Relaxed structures from a DFT study of gaseous Zn(iBu); name: isobutylzinc

They can include metastable forms and fragments. An ion may have rearranged or come apart. Learned potentials proposed many of the starting structures.

The neutral form of Zn(iBu) (4 C, 9 H and 1 Zn atoms, doublet), relaxed in ωB97X-D3(BJ):
14
pbc="F F F"
Zn -0.305 -1.004 2.408
C 0.888 1.161 0.082
C -0.236 0.21 -0.338
C 0.333 -1.085 -0.924
C -1.201 -0.07 0.818
H 1.54 1.418 -0.768
H 0.485 2.098 0.499
H 1.523 0.696 0.859
H -0.807 0.712 -1.144
H -0.47 -1.772 -1.234
H 0.953 -1.613 -0.175
H 0.97 -0.887 -1.801
H -2.032 -0.725 0.504
H -1.641 0.862 1.215

The cation of Zn(iBu) (4 C, 9 H and 1 Zn atoms, charge +1, singlet), relaxed in ωB97X-D3(BJ):
14
pbc="F F F"
Zn -0.169 -0.945 2.201
C 0.875 1.162 0.1
C -0.235 0.209 -0.337
C 0.318 -1.093 -0.911
C -1.241 -0.037 0.767
H 1.55 1.405 -0.733
H 0.479 2.104 0.508
H 1.503 0.686 0.886
H -0.83 0.711 -1.129
H -0.48 -1.779 -1.233
H 0.934 -1.619 -0.147
H 0.979 -0.907 -1.77
H -2.041 -0.757 0.537
H -1.642 0.86 1.261

The anion of Zn(iBu) (4 C, 9 H and 1 Zn atoms, charge -1, singlet), relaxed in ωB97X-D3(BJ):
14
pbc="F F F"
Zn -0.237 -1.101 2.568
C 0.877 1.17 0.054
C -0.26 0.223 -0.349
C 0.316 -1.064 -0.953
C -1.154 -0.096 0.856
H 1.524 1.433 -0.804
H 0.476 2.106 0.479
H 1.507 0.702 0.831
H -0.825 0.733 -1.164
H -0.492 -1.749 -1.26
H 0.93 -1.595 -0.206
H 0.948 -0.861 -1.839
H -2.004 -0.74 0.538
H -1.607 0.84 1.251
